Relaxed structures: GaP/Al0.0625Ga0.9375As0.25P0.75 on GaP(110)

Each layer is strained to the substrate's lattice, and an alloy is one quasirandom cell.

Bulk Al0.0625Ga0.9375As0.25P0.75, strained in its (110) plane (1 Al, 4 As, 15 Ga and 12 P atoms), relaxed in r2SCAN+rVV10:
32
Lattice="7.6863 0 0 0 10.87 0 0 0 7.8077" pbc="T T T"
Ga 0.003 5.417 0.925
Al 0.005 10.83 0.929
Ga 3.834 10.838 0.924
P 1.93 4.082 0.955
P 5.757 4.085 0.952
Ga 3.84 5.454 0.967
P 1.927 9.491 0.955
P 5.755 9.491 0.955
As 0.01 1.336 2.92
As 3.836 1.339 2.922
Ga 1.922 2.797 2.929
Ga 5.767 2.761 2.883
As 0.006 6.796 2.921
P 3.836 6.8 2.922
Ga 1.963 8.202 2.923
Ga 5.722 8.191 2.93
P 1.932 4.084 4.902
As 5.755 4.081 4.901
Ga 0.042 5.452 4.932
Ga 3.802 5.49 4.886
P 1.928 9.495 4.901
P 5.758 9.494 4.901
Ga 0 10.843 4.926
Ga 3.844 10.849 4.933
P 0.009 1.346 6.838
P 3.836 1.342 6.839
Ga 1.931 2.716 6.833
P 0.007 6.801 6.84
P 3.836 6.796 6.837
Ga 1.926 8.146 6.837
Ga 5.759 8.136 6.83
Ga 5.757 2.678 6.874

A superlattice of the two layers (2 Al, 8 As, 62 Ga and 56 P atoms), relaxed in r2SCAN:
128
Lattice="7.6863 0 0 0 10.87 0 0 0 30.9879" pbc="T T T"
P 1.921 4.07 0.945
Ga 3.842 5.428 0.948
P 5.766 9.508 0.948
P 5.765 4.07 0.962
Ga 0.001 5.43 0.959
P 1.921 9.509 0.961
Ga 0.003 10.865 0.962
Ga 3.841 10.861 0.968
P 0 1.358 2.88
P 3.844 1.358 2.882
Ga 1.922 2.716 2.874
Ga 5.765 2.717 2.886
P 3.844 6.789 2.871
P 7.685 6.789 2.879
Ga 1.921 8.147 2.876
Ga 5.765 8.15 2.872
P 1.922 4.075 4.797
P 5.764 4.076 4.805
Ga 0 5.433 4.801
Ga 3.843 5.434 4.798
P 1.922 9.508 4.798
P 5.765 9.508 4.797
Ga 0 10.867 4.799
Ga 3.843 10.867 4.801
P 0 1.357 6.721
P 3.843 1.357 6.721
Ga 1.922 2.716 6.72
Ga 5.764 2.716 6.723
P 0 6.793 6.721
P 3.843 6.792 6.721
Ga 1.922 8.151 6.721
Ga 5.765 8.151 6.72
P 1.922 4.074 8.644
P 5.764 4.075 8.644
Ga 0 5.433 8.641
Ga 3.843 5.434 8.644
P 1.922 9.508 8.644
P 5.764 9.508 8.644
Ga 0 10.867 8.641
Ga 3.843 10.867 8.641
P 0 1.356 10.561
P 3.843 1.356 10.561
Ga 1.921 2.715 10.567
Ga 5.764 2.714 10.563
P 0 6.791 10.562
P 3.843 6.79 10.569
Ga 1.921 8.15 10.566
Ga 5.765 8.15 10.567
Ga 0 0.001 12.483
P 1.921 4.071 12.493
P 5.764 4.072 12.484
Ga -0.001 5.429 12.48
Ga 3.843 5.429 12.491
P 1.92 9.508 12.49
P 5.765 9.508 12.492
Ga 3.843 10.867 12.481
P 3.843 1.359 14.395
P 7.685 1.36 14.406
Ga 1.925 2.718 14.421
Ga 5.76 2.719 14.409
P 3.844 6.787 14.411
P 7.685 6.789 14.395
Ga 1.923 8.14 14.407
Ga 5.762 8.144 14.414
P 1.93 4.088 16.344
P 5.756 4.091 16.323
Ga 0.002 5.421 16.3
P 1.927 9.494 16.327
P 5.755 9.496 16.34
Al 0.002 10.835 16.301
Ga 3.837 10.847 16.291
Ga 3.841 5.461 16.353
As 0.011 1.337 18.295
As 3.835 1.34 18.295
Ga 1.921 2.799 18.311
Ga 5.768 2.76 18.252
As 0.007 6.801 18.297
P 3.835 6.806 18.305
Ga 1.963 8.207 18.301
Ga 5.722 8.194 18.312
P 1.932 4.086 20.282
As 5.756 4.081 20.272
Ga 0.042 5.455 20.308
Ga 3.803 5.492 20.265
P 1.928 9.499 20.279
P 5.759 9.497 20.281
Ga 0 10.846 20.303
Ga 3.844 10.852 20.309
P 0.009 1.348 22.216
P 3.836 1.344 22.216
Ga 1.932 2.717 22.21
Ga 5.757 2.68 22.248
P 0.007 6.803 22.217
P 3.836 6.799 22.214
Ga 1.926 8.149 22.214
Ga 5.759 8.138 22.208
P 1.93 4.084 24.138
P 5.757 4.086 24.135
Ga 0.003 5.418 24.11
P 1.926 9.494 24.138
P 5.756 9.495 24.138
Al 0.004 10.833 24.114
Ga 3.834 10.841 24.11
Ga 3.84 5.456 24.151
As 0.011 1.338 26.108
As 3.836 1.342 26.11
Ga 1.922 2.8 26.111
Ga 5.768 2.763 26.068
As 0.006 6.798 26.108
P 3.836 6.804 26.101
Ga 1.963 8.204 26.105
Ga 5.722 8.193 26.11
P 1.932 4.089 28.08
As 5.756 4.085 28.086
Ga 0.043 5.458 28.123
Ga 3.802 5.497 28.066
P 1.929 9.498 28.082
P 5.758 9.496 28.079
Ga -0.001 10.842 28.114
Ga 3.844 10.851 28.122
P 0.009 1.344 30.025
P 3.836 1.341 30.036
Ga 1.928 2.715 30.004
P 0.008 6.806 30.037
P 3.835 6.803 30.018
Ga 5.762 8.144 30.008
Ga 1.924 8.159 30.022
Ga 5.761 2.676 30.057
